Relaxed crystal structures

RuGa4 (Im-3m), relaxed in r2SCAN+rVV10:
{"group": "Im-3m", "cell": {"a": 5.674}, "sites": [["Ru", "2a", 0, 0, 0], ["Ga", "8c", 0.25, 0.25, 0.25]]}

GaAl2Sb3 (I-4m2), relaxed in r2SCAN+rVV10:
{"group": "I-4m2", "cell": {"a": 4.341, "c": 18.436}, "sites": [["Ga", "2a", 0, 0, 0], ["Al", "4e", 0, 0, 0.3338], ["Sb", "4f", 0, 0.5, 0.0828], ["Sb", "2d", 0, 0.5, 0.75]]}

GaAlSb2 (P3m1), relaxed in r2SCAN+rVV10:
{"group": "P3m1", "cell": {"a": 4.336, "c": 42.49}, "sites": [["Ga", "1a", 0, 0, 0], ["Ga", "1a", 0, 0, 0.2485], ["Ga", "1b", "1/3", "2/3", 0.0828], ["Ga", "1b", "1/3", "2/3", 0.3314], ["Ga", "1c", "2/3", "1/3", 0.1656], ["Ga", "1c", "2/3", "1/3", 0.4142], ["Al", "1a", 0, 0, 0.4975], ["Al", "1a", 0, 0, 0.749], ["Al", "1b", "1/3", "2/3", 0.5814], ["Al", "1b", "1/3", "2/3", 0.8328], ["Al", "1c", "2/3", "1/3", 0.6652], ["Al", "1c", "2/3", "1/3", 0.9166], ["Sb", "1a", 0, 0, 0.0622], ["Sb", "1a", 0, 0, 0.3108], ["Sb", "1a", 0, 0, 0.5603], ["Sb", "1a", 0, 0, 0.8117], ["Sb", "1b", "1/3", "2/3", 0.145], ["Sb", "1b", "1/3", "2/3", 0.3936], ["Sb", "1b", "1/3", "2/3", 0.6441], ["Sb", "1b", "1/3", "2/3", 0.8955], ["Sb", "1c", "2/3", "1/3", 0.2279], ["Sb", "1c", "2/3", "1/3", 0.4766], ["Sb", "1c", "2/3", "1/3", 0.7279], ["Sb", "1c", "2/3", "1/3", 0.9793]]}
